Relaxed structures from a DFT study of Cl substituting for Al at the coincidence interface of Al-terminated θ-CuAl2(001) with two sheets of graphene

They can include metastable forms and reference structures, such as a clean host or a free molecule. Learned potentials proposed many of the starting structures, and made any amorphous part.

A slab (Al59C80ClCu30), relaxed in r2SCAN+rVV10 with the first 58 atoms held:
170
Lattice="5.9905 5.9905 0 -11.981 5.9905 0 0 0 29.23" pbc="T T F"
C -1.664 1.918 9.841
C -3.055 2.309 9.832
C 0.729 2.502 9.838
C -0.66 2.914 9.816
C -5.859 3.106 9.823
C -1.061 4.307 9.814
C -2.451 4.716 9.832
C -7.655 4.902 9.823
C 1.332 4.911 9.85
C -9.041 5.315 9.835
C -0.06 5.302 9.836
C -5.254 5.507 9.826
C 3.722 5.499 9.838
C 2.335 5.91 9.822
C -11.84 6.102 9.85
C -2.864 6.102 9.829
C -4.254 6.506 9.815
C -9.45 6.704 9.817
C -10.842 7.105 9.822
C 1.934 7.302 9.817
C -8.452 7.706 9.832
C 0.545 7.71 9.835
C -4.659 7.897 9.829
C -6.044 8.309 9.832
C -2.257 8.504 9.838
C -8.843 9.097 9.841
C -1.26 9.5 9.814
C -6.454 9.7 9.814
C -7.846 10.1 9.816
C -5.459 10.701 9.836
C 1.737 3.51 9.893
C -3.456 3.708 9.882
C -4.858 4.113 9.86
C -6.648 5.902 9.86
C 4.729 6.506 9.893
C -0.46 6.701 9.895
C -1.862 7.109 9.878
C -7.053 7.305 9.882
C -3.652 8.898 9.878
C -4.059 10.301 9.895
Cu -1.098 0.675 12.141
Cu 1.895 3.673 12.141
Cu -3.961 3.789 12.129
Cu -6.971 6.799 12.129
Cu -0.973 6.787 12.128
Cu -3.974 9.788 12.128
Al -3.086 1.701 13.387
Al -0.11 2.755 13.391
Al -7.935 4.728 13.38
Al -1.942 4.727 13.384
Al 3.975 4.66 13.391
Al -10.982 5.792 13.383
Al -4.933 5.828 13.38
Al 1.022 5.769 13.383
Al -9.06 7.675 13.387
Al -3.03 7.73 13.375
Al -6.034 8.819 13.384
Al -0.043 8.815 13.38
C -0.209 1.483 6.485
C -3.009 2.278 6.485
C -4.402 2.681 6.485
C -0.613 2.877 6.484
C -2.006 3.28 6.484
C 1.783 3.476 6.486
C 0.39 3.879 6.485
C -4.806 4.075 6.486
C -6.199 4.478 6.485
C 2.786 4.479 6.485
C -2.41 4.674 6.485
C -3.803 5.078 6.485
C -8.999 5.273 6.485
C -0.014 5.273 6.485
C -10.393 5.677 6.484
C -1.407 5.677 6.486
C -6.603 5.872 6.486
C 2.383 5.872 6.484
C -7.996 6.276 6.485
C 0.989 6.276 6.484
C -4.207 6.471 6.485
C 4.779 6.471 6.486
C -5.6 6.875 6.485
C 3.385 6.875 6.485
C -10.796 7.07 6.484
C -1.811 7.07 6.487
C -3.204 7.474 6.486
C -8.4 7.669 6.485
C 0.585 7.669 6.485
C -9.794 8.073 6.485
C -0.808 8.073 6.486
C -6.004 8.268 6.485
C -7.397 8.672 6.484
C -3.608 8.867 6.487
C -5.001 9.271 6.486
C -1.212 9.466 6.484
C -2.605 9.87 6.485
C -7.801 10.066 6.484
C -5.405 10.665 6.485
C -6.798 11.068 6.485
Cu -1.04 0.732 14.515
Cu 1.951 3.727 14.518
Cu -3.999 3.765 14.498
Cu -6.995 6.764 14.498
Cu -1.006 6.764 14.505
Cu -3.998 9.756 14.506
Al 1.016 1.688 15.72
Al -1.967 2.794 15.702
Al -6.052 4.715 15.69
Al -0.076 4.701 15.715
Al -9.048 5.809 15.71
Al -3.061 5.81 15.707
Al 2.916 5.779 15.722
Al -4.957 7.709 15.708
Al 1.041 7.701 15.705
Al -7.959 8.795 15.706
Al -1.953 8.809 15.711
Al -6.063 10.687 15.714
Cu -1.027 0.749 16.918
Cu 1.969 3.742 16.919
Cu -4.012 3.759 16.893
Cu -7.007 6.753 16.9
Cu -1.013 6.756 16.897
Cu -4.007 9.752 16.905
Al -3.054 1.725 18.083
Al -0.063 2.786 18.103
Al -7.975 4.729 18.1
Al -1.984 4.726 18.094
Al 4.019 4.694 18.113
Al -10.974 5.78 18.098
Al -4.979 5.795 18.078
Al 1.008 5.779 18.087
Al -9.031 7.716 18.1
Al -3.056 7.717 18.083
Al -6.032 8.772 18.094
Al -0.061 8.792 18.089
Cu -1.024 0.748 19.312
Cu -4.015 3.762 19.279
Cu 1.982 3.753 19.314
Cu -7 6.759 19.303
Cu -1.024 6.753 19.284
Cu -4.02 9.738 19.307
Al -6.072 4.708 20.446
Al -9.062 5.81 20.438
Al -3.113 5.85 20.427
Al 1.014 1.719 20.468
Al -1.973 2.819 20.455
Al -0.088 4.714 20.461
Al 2.903 5.819 20.47
Al 1.013 7.714 20.457
Al -7.937 8.796 20.496
Al -1.97 8.801 20.452
Al -6.063 10.672 20.496
Al -5.048 7.788 20.602
Cu -1.035 0.757 21.748
Cu -4.031 3.776 21.719
Cu 1.972 3.777 21.748
Cu -7.048 6.731 21.728
Cu -1.041 6.766 21.727
Cu -3.992 9.784 21.73
Al -3.108 1.712 22.709
Al -0.121 2.853 22.716
Al 4.09 4.634 22.656
Al -1.981 4.715 22.707
Al -4.958 5.84 22.707
Al -10.902 5.855 22.694
Al 1.039 5.858 22.704
Al -9.109 7.669 22.699
Al -3.115 7.697 22.708
Al -0.113 8.837 22.712
Al -7.958 4.706 22.753
Cl -7.266 9.985 24.608

A slab (Al60C80Cu30), relaxed in r2SCAN+rVV10 with the first 58 atoms held:
170
Lattice="5.9905 5.9905 0 -11.981 5.9905 0 0 0 29.23" pbc="T T F"
C -1.664 1.918 9.841
C -3.055 2.309 9.832
C 0.729 2.502 9.838
C -0.66 2.914 9.816
C -5.859 3.106 9.823
C -1.061 4.307 9.814
C -2.451 4.716 9.832
C -7.655 4.902 9.823
C 1.332 4.911 9.85
C -9.041 5.315 9.835
C -0.06 5.302 9.836
C -5.254 5.507 9.826
C 3.722 5.499 9.838
C 2.335 5.91 9.822
C -11.84 6.102 9.85
C -2.864 6.102 9.829
C -4.254 6.506 9.815
C -9.45 6.704 9.817
C -10.842 7.105 9.822
C 1.934 7.302 9.817
C -8.452 7.706 9.832
C 0.545 7.71 9.835
C -4.659 7.897 9.829
C -6.044 8.309 9.832
C -2.257 8.504 9.838
C -8.843 9.097 9.841
C -1.26 9.5 9.814
C -6.454 9.7 9.814
C -7.846 10.1 9.816
C -5.459 10.701 9.836
C 1.737 3.51 9.893
C -3.456 3.708 9.882
C -4.858 4.113 9.86
C -6.648 5.902 9.86
C 4.729 6.506 9.893
C -0.46 6.701 9.895
C -1.862 7.109 9.878
C -7.053 7.305 9.882
C -3.652 8.898 9.878
C -4.059 10.301 9.895
Cu -1.098 0.675 12.141
Cu 1.895 3.673 12.141
Cu -3.961 3.789 12.129
Cu -6.971 6.799 12.129
Cu -0.973 6.787 12.128
Cu -3.974 9.788 12.128
Al -3.086 1.701 13.387
Al -0.11 2.755 13.391
Al -7.935 4.728 13.38
Al -1.942 4.727 13.384
Al 3.975 4.66 13.391
Al -10.982 5.792 13.383
Al -4.933 5.828 13.38
Al 1.022 5.769 13.383
Al -9.06 7.675 13.387
Al -3.03 7.73 13.375
Al -6.034 8.819 13.384
Al -0.043 8.815 13.38
C -1.169 0.629 6.491
C 1.227 1.228 6.489
C -0.166 1.632 6.489
C 2.23 2.231 6.49
C -2.966 2.427 6.49
C -4.36 2.83 6.49
C -0.57 3.026 6.489
C -1.963 3.429 6.488
C -7.16 3.625 6.489
C 1.826 3.625 6.491
C 0.433 4.028 6.49
C -4.763 4.224 6.49
C 4.222 4.224 6.489
C -6.157 4.627 6.489
C 2.829 4.627 6.489
C -2.367 4.823 6.489
C -3.761 5.226 6.489
C 5.225 5.226 6.49
C -8.957 5.422 6.489
C 0.029 5.422 6.49
C -10.35 5.825 6.489
C -1.364 5.825 6.491
C -6.561 6.021 6.49
C 2.425 6.021 6.489
C -7.954 6.424 6.489
C 1.032 6.424 6.489
C -4.164 6.62 6.489
C -5.558 7.023 6.489
C 3.428 7.023 6.49
C -1.768 7.219 6.491
C -3.162 7.622 6.491
C -8.357 7.818 6.489
C 0.628 7.818 6.489
C -0.765 8.222 6.49
C -5.962 8.417 6.489
C -7.355 8.821 6.488
C -3.565 9.016 6.491
C -4.959 9.42 6.49
C -2.562 10.019 6.49
C -5.362 10.813 6.49
Cu -1.041 0.732 14.517
Cu 1.951 3.73 14.519
Cu -3.998 3.766 14.507
Cu -6.995 6.763 14.505
Cu -1.005 6.763 14.509
Cu -3.997 9.755 14.51
Al 1.016 1.689 15.717
Al -1.968 2.795 15.708
Al -6.047 4.715 15.698
Al -0.078 4.702 15.716
Al -9.045 5.807 15.71
Al -3.055 5.809 15.711
Al 2.909 5.787 15.717
Al -4.951 7.705 15.71
Al 1.036 7.706 15.711
Al -7.963 8.79 15.707
Al -1.952 8.804 15.715
Al -6.062 10.686 15.715
Cu -1.028 0.75 16.914
Cu 1.97 3.743 16.915
Cu -4.008 3.759 16.91
Cu -7.001 6.752 16.908
Cu -1.011 6.753 16.91
Cu -4.007 9.749 16.91
Al -3.048 1.726 18.095
Al -0.058 2.783 18.101
Al -7.969 4.723 18.095
Al -1.98 4.723 18.097
Al 4.003 4.714 18.1
Al -10.972 5.783 18.092
Al -4.977 5.784 18.092
Al 1.013 5.781 18.092
Al -9.033 7.712 18.093
Al -3.043 7.717 18.088
Al -6.037 8.779 18.095
Al -0.047 8.782 18.096
Cu -1.019 0.756 19.31
Cu -4.011 3.756 19.31
Cu 1.976 3.751 19.31
Cu -7.005 6.75 19.308
Cu -1.015 6.751 19.305
Cu -4.01 9.746 19.305
Al 1.03 1.704 20.477
Al -1.962 2.805 20.476
Al -6.061 4.704 20.477
Al -0.074 4.701 20.472
Al -9.054 5.804 20.473
Al -3.062 5.804 20.475
Al 2.924 5.801 20.476
Al -4.956 7.698 20.474
Al 1.032 7.697 20.475
Al -7.952 8.795 20.474
Al -1.96 8.799 20.468
Al -6.064 10.691 20.472
Cu -4.014 9.746 21.748
Cu -1.017 0.759 21.758
Cu -4.014 3.755 21.759
Cu 1.98 3.753 21.754
Cu -7.005 6.748 21.758
Cu -1.015 6.748 21.751
Al -3.098 1.678 22.718
Al -0.094 2.832 22.722
Al -7.935 4.676 22.721
Al -1.934 4.674 22.718
Al 4.053 4.676 22.722
Al -10.921 5.824 22.718
Al -4.915 5.841 22.712
Al 1.057 5.822 22.719
Al -9.084 7.67 22.718
Al -3.079 7.688 22.723
Al -6.086 8.823 22.72
Al -0.103 8.823 22.718
